Relaxed crystal structures

Rh2As (Fm-3m), relaxed in r2SCAN+rVV10:
{"group": "Fm-3m", "cell": {"a": 5.674}, "sites": [["As", "4a", 0, 0, 0], ["Rh", "8c", 0.25, 0.25, 0.25]]}

Ir2As (Fm-3m), relaxed in r2SCAN+rVV10:
{"group": "Fm-3m", "cell": {"a": 5.711}, "sites": [["As", "4a", 0, 0, 0], ["Ir", "8c", 0.25, 0.25, 0.25]]}

RhPtAs (Fm-3m), relaxed in r2SCAN+rVV10:
{"group": "Fm-3m", "cell": {"a": 11.528}, "sites": [["Rh", "32f", 0.1268, 0.1268, 0.1268], ["Pt", "32f", 0.3766, 0.3766, 0.3766], ["As", "8c", 0.25, 0.25, 0.25], ["As", "24e", 0.2395, 0, 0]]}

RuPtAs (Fm-3m), relaxed in r2SCAN+rVV10:
{"group": "Fm-3m", "cell": {"a": 11.488}, "sites": [["Ru", "32f", 0.1285, 0.1285, 0.1285], ["Pt", "32f", 0.3781, 0.3781, 0.3781], ["As", "8c", 0.25, 0.25, 0.25], ["As", "24e", 0.2342, 0, 0]]}

Pt21As8 (Fm-3m), relaxed in r2SCAN+rVV10:
{"group": "Fm-3m", "cell": {"a": 12.295}, "sites": [["Pt", "4a", 0, 0, 0], ["Pt", "48h", 0, 0.1697, 0.1697], ["Pt", "32f", 0.363, 0.363, 0.363], ["As", "8c", 0.25, 0.25, 0.25], ["As", "24e", 0.2829, 0, 0]]}

Pt21Bi2As6 (Fm-3m), no spin, relaxed in r2SCAN+rVV10:
{"group": "Fm-3m", "cell": {"a": 12.441}, "sites": [["Pt", "4a", 0, 0, 0], ["Pt", "48h", 0, 0.1736, 0.1736], ["Pt", "32f", 0.3828, 0.3828, 0.3828], ["Bi", "8c", 0.25, 0.25, 0.25], ["As", "24e", 0.2621, 0, 0]]}

Pt9As8 (Fm-3m), relaxed in r2SCAN+rVV10:
{"group": "Fm-3m", "cell": {"a": 10.982}, "sites": [["Pt", "4a", 0, 0, 0], ["Pt", "32f", 0.3745, 0.3745, 0.3745], ["As", "8c", 0.25, 0.25, 0.25], ["As", "24e", 0.2327, 0, 0]]}

Rh9As8 (Fm-3m), relaxed in r2SCAN+rVV10:
{"group": "Fm-3m", "cell": {"a": 10.756}, "sites": [["Rh", "4a", 0, 0, 0], ["Rh", "32f", 0.3723, 0.3723, 0.3723], ["As", "8c", 0.25, 0.25, 0.25], ["As", "24e", 0.232, 0, 0]]}

Pt9Si2As6 (Fm-3m), relaxed in r2SCAN+rVV10:
{"group": "Fm-3m", "cell": {"a": 10.885}, "sites": [["Pt", "4a", 0, 0, 0], ["Pt", "32f", 0.372, 0.372, 0.372], ["Si", "8c", 0.25, 0.25, 0.25], ["As", "24e", 0.2317, 0, 0]]}

Pt9Ge2As6 (Fm-3m), relaxed in r2SCAN+rVV10:
{"group": "Fm-3m", "cell": {"a": 10.986}, "sites": [["Pt", "4a", 0, 0, 0], ["Pt", "32f", 0.3749, 0.3749, 0.3749], ["Ge", "8c", 0.25, 0.25, 0.25], ["As", "24e", 0.2321, 0, 0]]}

Pt9As6Te2 (Fm-3m), relaxed in r2SCAN+rVV10:
{"group": "Fm-3m", "cell": {"a": 11.231}, "sites": [["Pt", "4a", 0, 0, 0], ["Pt", "32f", 0.3791, 0.3791, 0.3791], ["Te", "8c", 0.25, 0.25, 0.25], ["As", "24e", 0.2343, 0, 0]]}

Zr7As8 (Fm-3m), relaxed in r2SCAN+rVV10:
{"group": "Fm-3m", "cell": {"a": 10.827}, "sites": [["Zr", "4a", 0, 0, 0], ["Zr", "24d", 0, 0.25, 0.25], ["As", "8c", 0.25, 0.25, 0.25], ["As", "24e", 0.2562, 0, 0]]}

Zr7As8 (Fm-3m), relaxed in r2SCAN:
{"group": "Fm-3m", "cell": {"a": 10.862}, "sites": [["Zr", "4a", 0, 0, 0], ["Zr", "24d", 0, 0.25, 0.25], ["As", "8c", 0.25, 0.25, 0.25], ["As", "24e", 0.2555, 0, 0]]}

Pd9As8 (Fm-3m), relaxed in r2SCAN+rVV10:
{"group": "Fm-3m", "cell": {"a": 10.949}, "sites": [["Pd", "4a", 0, 0, 0], ["Pd", "32f", 0.3749, 0.3749, 0.3749], ["As", "8c", 0.25, 0.25, 0.25], ["As", "24e", 0.2326, 0, 0]]}

Ni9As8 (Fm-3m), relaxed in r2SCAN+rVV10:
{"group": "Fm-3m", "cell": {"a": 10.212}, "sites": [["Ni", "4a", 0, 0, 0], ["Ni", "32f", 0.3778, 0.3778, 0.3778], ["As", "8c", 0.25, 0.25, 0.25], ["As", "24e", 0.2329, 0, 0]]}

Ni9As8 (Fm-3m), relaxed in PBEsol:
{"group": "Fm-3m", "cell": {"a": 10.194}, "sites": [["Ni", "4a", 0, 0, 0], ["Ni", "32f", 0.378, 0.378, 0.378], ["As", "8c", 0.25, 0.25, 0.25], ["As", "24e", 0.232, 0, 0]]}
